Relaxed structures from a DFT study of the gas-phase protolysis Ir(EtCp)(chd) + CH3OH → Ir(CH3O)(chd) + EtCpH; EtCpH: 1-ethylcyclopentadiene, chd: 1,3-cyclohexadiene

They can include metastable forms and fragments. Learned potentials proposed many of the starting structures.

A free molecule (7 C, 11 H, 1 Ir and 1 O atoms, singlet), relaxed in ωB97X-D3(BJ):
20
pbc="F F F"
Ir 0.779 -0.146 -0.899
C 0.786 2.786 -1.633
H 1.294 3.418 -2.382
H 1.043 3.163 -0.627
H -0.305 2.886 -1.772
O 1.196 1.449 -1.793
C 1.007 -1.827 0.367
H 1.911 -2.441 0.344
C -0.067 -2.051 -0.53
H -0.033 -2.844 -1.28
C -1.058 -0.998 -0.509
H -1.783 -1.013 -1.332
C -1.598 -0.487 0.819
H -2.326 -1.211 1.225
H -2.153 0.447 0.636
C -0.431 -0.243 1.793
H -0.538 -0.838 2.717
H -0.396 0.813 2.101
C 0.884 -0.593 1.111
H 1.786 -0.269 1.645

A free molecule (7 C and 10 H atoms, singlet), relaxed in ωB97X-D3(BJ):
17
pbc="F F F"
C 0.833 -1.615 -1.635
H 1.282 -0.805 -2.232
H 0.595 -2.446 -2.317
H 1.595 -1.969 -0.923
C -0.417 -1.13 -0.905
H -0.874 -1.97 -0.349
H -1.183 -0.821 -1.64
C -0.178 0.006 0.048
C 0.979 0.642 0.339
H 1.959 0.421 -0.089
C 0.725 1.696 1.338
H 1.491 2.36 1.746
C -0.585 1.704 1.655
H -1.083 2.368 2.364
C -1.285 0.63 0.865
H -1.773 -0.115 1.52
H -2.081 1.043 0.218

The products' complex (14 C, 21 H, 1 Ir and 1 O atoms, singlet), relaxed in ωB97X-D3(BJ):
37
pbc="F F F"
Ir -0.837 0.754 -0.584
C 3.506 -1.794 2.012
H 4.137 -2.679 2.185
H 2.53 -1.978 2.488
H 3.974 -0.94 2.527
C 3.346 -1.517 0.521
H 4.339 -1.384 0.053
H 2.911 -2.402 0.021
C 2.499 -0.32 0.195
C 1.862 0.515 1.04
H 1.889 0.463 2.131
C 1.076 1.518 0.28
H 0.777 2.486 0.686
C 1.252 1.254 -1.086
H 1.121 2.005 -1.868
C 2.232 0.109 -1.233
H 3.163 0.488 -1.694
C -0.653 -1.359 -0.42
H 0.294 -1.865 -0.614
C -1.555 -1.004 -1.475
H -1.311 -1.228 -2.518
C -2.683 -0.203 -1.076
H -3.305 0.19 -1.887
C -3.425 -0.568 0.207
H -4.136 0.236 0.453
H -4.03 -1.477 0.041
C -2.425 -0.775 1.36
H -2.513 0.041 2.097
H -2.627 -1.712 1.909
C -0.995 -0.786 0.844
H -0.223 -0.848 1.617
C -2.456 3.106 -1.273
H -2.856 2.692 -2.219
H -2.415 4.206 -1.376
H -3.18 2.869 -0.471
O -1.166 2.621 -0.996
H 1.88 -0.713 -1.878
